Relaxed surfaces of Zn5F2O4 (Cm)

Miller indices refer to the conventional cell with roughly a = 16.9 Å, b = 3.2 Å, c = 5.2 Å, beta = 90.5°. A slab's termination, or an adsorbate's site, needn't be the most stable one. Unless it was free, the lattice is the bulk crystal's, which may come from another functional.

A (100) slab (4 F, 8 O and 10 Zn atoms), relaxed in r2SCAN with the first 7 atoms held:
22
Lattice="3.2953 0 0 0 5.2464 0 0 0 28.6802" pbc="T T F"
Zn 0 2.677 12.329
F 0 4.572 12.251
F 1.648 2.226 13.33
O 1.648 4.576 15.35
Zn 1.648 2.706 15.406
Zn 0 5.227 15.995
O 0 1.964 16.141
O 0 4.643 6.867
Zn 0 2.815 7.155
Zn 1.648 0.021 7.605
O 1.648 2.003 7.74
Zn 1.648 2.669 9.643
O 1.648 4.632 9.585
Zn 0 0.026 10.425
O 0 2.002 10.523
Zn 0 2.654 18.043
O 0 4.614 17.953
Zn 1.648 0.018 18.784
O 1.648 1.982 18.897
F 1.648 4.49 20.56
Zn 1.648 2.578 20.787
F 0 2.085 21.578

A (010) slab (14 F, 28 O and 35 Zn atoms), relaxed in r2SCAN:
77
Lattice="5.2464 0 0 0.0734 16.7596 0 0 0 23.826" pbc="T T F"
F 4.228 6.625 6.205
O 4.474 2.989 6.777
Zn 4.987 4.877 6.901
Zn 2.573 6.871 7.031
O 2.134 11.211 7.004
O 4.8 13.128 7.013
O 1.576 5.355 7.09
F 2.423 0.356 7.197
Zn 2.845 2.233 7.178
Zn 2.977 12.863 7.221
Zn 0.293 11.39 7.284
F 2.371 8.236 8.434
Zn 2.885 10.318 8.534
Zn 2.847 15.822 8.547
O 4.765 10.263 8.568
Zn 0.216 13.955 8.624
O 2.192 14.031 8.638
O 1.759 2.781 8.681
Zn 5.041 2.829 8.665
Zn 2.361 4.657 8.733
F 4.758 15.779 8.658
O 4.282 4.858 8.765
O 4.391 2.04 10.239
Zn 0.136 10.987 10.237
O 2.136 11.106 10.207
Zn 2.827 12.97 10.245
O 4.79 13.016 10.217
Zn 2.505 2.002 10.308
Zn 5.069 5.6 10.319
O 1.774 5.691 10.348
Zn 2.536 7.421 10.274
F 2.313 16.688 10.312
F 4.428 7.474 10.358
Zn 5.012 2.724 11.913
O 1.76 2.812 11.913
Zn 2.46 4.66 11.913
O 4.408 4.714 11.913
F 2.128 8.463 11.913
O 4.716 10.443 11.913
Zn 2.841 10.453 11.913
Zn 0.175 13.707 11.913
O 2.156 13.857 11.913
F 4.712 15.563 11.913
Zn 2.814 15.655 11.913
Zn 2.505 2.002 13.518
Zn 5.069 5.6 13.507
O 1.774 5.691 13.478
F 4.428 7.474 13.468
F 2.313 16.688 13.514
O 4.391 2.04 13.587
Zn 2.536 7.421 13.552
Zn 0.136 10.987 13.589
O 2.136 11.106 13.619
Zn 2.827 12.97 13.581
O 4.79 13.016 13.609
O 1.759 2.781 15.145
Zn 2.361 4.657 15.093
O 4.282 4.858 15.061
Zn 5.041 2.829 15.161
Zn 0.216 13.955 15.202
O 2.192 14.031 15.188
F 4.758 15.779 15.168
Zn 2.885 10.318 15.292
O 4.765 10.263 15.258
Zn 2.847 15.822 15.279
F 2.371 8.236 15.393
Zn 0.293 11.39 16.542
F 2.423 0.356 16.629
Zn 2.845 2.233 16.648
Zn 2.977 12.863 16.605
O 1.576 5.355 16.736
Zn 2.573 6.871 16.795
O 2.134 11.211 16.822
O 4.8 13.128 16.813
Zn 4.987 4.877 16.925
O 4.474 2.989 17.049
F 4.228 6.625 17.622

A (910) slab (14 F, 28 O and 35 Zn atoms), relaxed in r2SCAN with the first 33 atoms held:
77
Lattice="5.2464 0 0 0.0367 17.033 0 0 0 27.0215" pbc="T T F"
Zn 0.056 2.502 11.822
F 4.609 6.284 11.816
Zn 5.264 13.864 11.834
Zn 2.679 0.675 11.938
Zn 2.714 6.323 11.884
F 2.263 8.25 11.945
O 4.633 0.695 11.974
O 2.026 2.578 11.955
O 2.001 13.936 11.96
Zn 2.743 12.14 12.131
O 4.612 12.112 12.082
F 4.609 3.415 13.437
Zn 0.092 16.666 13.444
Zn 2.714 3.454 13.506
Zn 5.264 10.995 13.455
F 2.263 5.381 13.567
O 2.001 11.067 13.581
Zn 2.715 14.839 13.559
O 4.669 14.859 13.595
O 2.063 16.742 13.577
O 4.612 9.243 13.703
Zn 2.743 9.271 13.752
F 4.609 0.546 15.058
Zn 2.714 0.585 15.127
Zn 0.017 8.126 15.076
Zn 0.092 13.797 15.065
F 2.263 2.512 15.188
O 2.001 8.198 15.203
Zn 2.715 11.97 15.18
O 4.669 11.99 15.216
O 2.063 13.873 15.198
O 4.612 6.374 15.325
Zn 2.743 6.402 15.373
O 4.661 3.556 7.08
O 2.042 5.453 7.17
Zn 2.841 3.773 7.365
Zn 0.214 5.212 7.364
Zn 0.055 2.469 8.549
O 4.651 0.71 8.735
O 2.031 2.581 8.68
Zn 2.684 6.465 8.681
O 4.652 6.334 8.755
Zn 2.825 0.843 8.984
O 2.002 8.208 8.959
Zn 0.184 8.024 9.152
F 4.508 9.37 10.025
Zn 0.05 16.716 10.247
Zn 2.683 3.516 10.342
O 4.65 3.48 10.261
Zn 0.096 5.276 10.328
Zn 2.582 9.424 10.268
O 2.033 16.782 10.309
O 2.043 5.378 10.356
O 4.643 14.953 10.372
F 2.065 11.17 10.528
Zn 2.816 15.006 10.64
F 4.591 14.701 16.631
Zn 2.734 9.185 16.742
Zn 0.081 10.958 16.715
F 2.231 16.688 16.689
Zn 2.973 3.708 16.8
Zn 5.246 5.21 16.813
O 2.048 11.034 16.823
Zn 2.678 14.838 16.786
O 4.714 3.404 16.906
O 1.99 5.339 16.854
O 4.682 9.13 16.859
Zn 2.901 6.423 18.185
Zn 0.145 8.034 18.32
O 4.715 6.281 18.429
O 2.105 8.192 18.428
F 4.547 11.725 18.352
Zn 2.644 12.045 18.386
F 2.201 13.868 18.359
Zn 2.961 9.315 19.679
F 4.729 8.909 20.038
F 2.253 11.001 19.984
